Relaxed structures from a DFT study of the aqueous equilibrium [FeF3(H2O)3]⁻ + F⁻ ⇌ [FeF4(H2O)2]²⁻ + H2O

They can include metastable forms and fragments. Learned potentials proposed many of the starting structures.

A dissolved species (4 F and 1 Fe atoms, charge -2, quintet), relaxed in B3LYP-D4 in a continuum of water:
5
pbc="F F F"
Fe -0.001 0.001 0
F 0.354 1.639 1.031
F -0.144 -0.518 -1.893
F -1.901 -0.201 0.471
F 1.692 -0.921 0.392

A dissolved species (4 F and 1 Fe atoms, charge -2, quintet), relaxed in B3LYP-D4 in a continuum of water:
5
pbc="F F F"
Fe -0.001 -0.001 0
F 0.862 1.729 0.401
F -0.026 -0.47 -1.919
F -1.935 -0.059 0.399
F 1.101 -1.198 1.12

A dissolved species with 12 outer waters (4 F, 1 Fe, 24 H and 12 O atoms, charge -2, quintet), relaxed in B3LYP-D4 in a continuum of water:
41
pbc="F F F"
Fe 0.16 -0.515 -0.303
F 0.829 1.381 -0.327
F -0.688 -1.046 -2.058
F -1.383 -0.657 0.876
F 1.847 -1.492 -0.197
O 0.634 2.361 2.169
H 0.779 2.06 1.243
H -0.294 2.074 2.357
O 0.696 -3.955 0.275
H 1.234 -3.173 0.026
H 0.222 -3.64 1.078
O -2.244 0.867 -3.049
H -1.685 0.119 -2.727
H -1.984 0.992 -3.974
O -1.961 1.45 2.437
H -1.804 0.651 1.882
H -2.396 2.091 1.826
O -0.444 -2.645 2.509
H 0.465 -2.282 2.644
H -0.893 -1.947 1.984
O 2.251 0.808 3.681
H 1.674 1.406 3.133
H 3.13 1.215 3.658
O 1.245 -0.777 -3.887
H 1.826 -1.549 -3.815
H 0.522 -0.944 -3.238
O -1.221 -3.702 -1.755
H -1.103 -2.747 -1.943
H -0.571 -3.868 -1.035
O -3.032 3.233 0.598
H -2.368 3.117 -0.134
H -2.929 4.153 0.886
O -1.213 2.824 -1.376
H -0.45 2.343 -0.984
H -1.603 2.177 -2.011
O 2.356 1.475 -2.594
H 1.84 1.489 -1.761
H 2.013 0.688 -3.072
O 2.16 -1.689 2.522
H 2.224 -0.782 2.906
H 2.159 -1.566 1.549

A dissolved species with 12 outer waters (4 F, 1 Fe, 24 H and 12 O atoms, charge -2, quintet), relaxed in B3LYP-D4 in a continuum of water:
41
pbc="F F F"
Fe -0.254 0.521 -0.945
F 0.25 2.198 -0.073
F -0.745 -0.068 -2.759
F -2.034 0.252 -0.132
F 1.479 -0.424 -0.802
O -0.92 -2.692 -3.067
H -1.043 -2.878 -4.01
H -0.928 -1.706 -2.997
O 1.742 -2.676 -2.228
H 0.818 -2.812 -2.542
H 1.681 -1.857 -1.683
O -0.714 3.462 2.103
H -1.56 3.053 2.399
H -0.457 2.988 1.279
O 0.434 -0.422 3.434
H 0.512 -0.988 4.217
H 1.052 -0.814 2.76
O -2.176 -0.265 2.468
H -2.096 -0.12 1.494
H -1.251 -0.347 2.795
O -3.024 2.24 3.064
H -3.064 2.35 4.026
H -2.742 1.297 2.922
O 2.641 2.248 1.247
H 2.279 2.253 2.16
H 1.831 2.22 0.693
O 2.921 -1.67 -4.471
H 2.824 -2.329 -5.175
H 2.525 -2.095 -3.666
O -3.9 -1.114 -1.461
H -3.222 -0.603 -0.959
H -4.7 -1.058 -0.918
O 1.035 0.412 -4.747
H 0.396 0.237 -4.021
H 1.697 -0.31 -4.676
O 1.206 2.254 3.696
H 0.489 2.724 3.204
H 0.934 1.31 3.674
O 2.13 -1.39 1.56
H 2.064 -2.352 1.468
H 1.889 -1.029 0.669

A dissolved species with 12 outer waters (4 F, 1 Fe, 28 H and 14 O atoms, charge -2, quintet), relaxed in B3LYP-D4 in a continuum of water:
47
pbc="F F F"
Fe -0.368 -0.73 -0.014
F -0.202 1.113 0.98
F -1.729 0.225 -1.271
F -1.941 -1.312 1.301
F 0.96 -1.811 1.096
O 1.35 -0.347 -1.358
H 2.053 0.239 -0.997
H 1.187 -0.058 -2.284
O -0.644 -2.592 -1.263
H -1.308 -3.154 -0.805
H -1.026 -2.327 -2.128
O 0.533 0.946 3.478
H 0.002 0.159 3.738
H 0.24 1.092 2.54
O -1.608 -1.199 -3.501
H -0.808 -0.789 -3.884
H -1.788 -0.617 -2.724
O -0.619 2.376 -2.427
H -1.091 1.634 -1.978
H 0.04 2.666 -1.755
O 1.078 2.951 -0.274
H 0.545 2.28 0.243
H 1.961 2.529 -0.311
O 1.161 5.351 1.044
H 1.138 4.49 0.556
H 1.2 6.025 0.35
O -1.107 -1.322 3.765
H -1.455 -1.318 2.828
H -1.885 -1.186 4.324
O 3.245 1.195 -0.041
H 4.183 1.13 -0.272
H 3.138 0.716 0.827
O 0.66 0.503 -3.908
H 1.32 0.831 -4.536
H 0.236 1.306 -3.503
O 2.745 -0.234 2.208
H 2.147 -0.898 1.778
H 2.115 0.26 2.781
O -2.213 -3.836 0.672
H -2.224 -2.883 0.954
H -1.378 -4.163 1.074
O 0.342 -4.263 1.778
H 0.913 -4.851 1.263
H 0.616 -3.343 1.518
O -4.061 0.979 -0.265
H -4.461 1.535 -0.949
H -3.193 0.7 -0.646

A dissolved species with 12 outer waters (4 F, 1 Fe, 28 H and 14 O atoms, charge -2, quintet), relaxed in B3LYP-D4 in a continuum of water:
47
pbc="F F F"
Fe -0.531 -0.493 0.878
F -0.575 1.286 2.019
F -1.636 0.285 -0.689
F -2.287 -1.256 1.69
F 0.617 -1.458 2.237
O 1.332 0.356 -0.167
H 1.537 1.233 0.191
H 1.097 0.509 -1.115
O -0.199 -2.265 -0.518
H 0.035 -3.062 0.006
H -1.016 -2.455 -1.024
O 3.444 -3.691 0.264
H 4.165 -4.085 0.778
H 3.568 -2.71 0.359
O -0.905 -1.256 -4.315
H -1.386 -0.834 -5.042
H -0.483 -0.511 -3.821
O -4.092 0.56 1.924
H -4.942 0.111 1.812
H -3.404 -0.163 1.829
O 3.703 -0.986 0.514
H 2.912 -0.579 0.097
H 3.56 -0.77 1.467
O 0.129 0.654 -2.619
H 0.046 1.612 -2.843
H -0.606 0.507 -1.973
O 2.847 -0.331 3.064
H 2.597 0.617 2.971
H 2.007 -0.799 2.825
O -2.507 -1.883 -2.07
H -2.352 -1.048 -1.573
H -2.032 -1.735 -2.918
O -2.304 2.851 -1.004
H -2.124 3.227 -0.11
H -2.118 1.889 -0.886
O 1.757 2.221 2.712
H 0.864 1.885 2.422
H 2.093 2.733 1.962
O -1.746 3.564 1.611
H -1.292 2.694 1.794
H -1.055 4.234 1.717
O -0.366 3.375 -2.846
H -0.805 3.668 -3.658
H -1.097 3.274 -2.179
O 0.908 -3.956 1.388
H 1.819 -3.947 1.014
H 0.825 -3.073 1.824
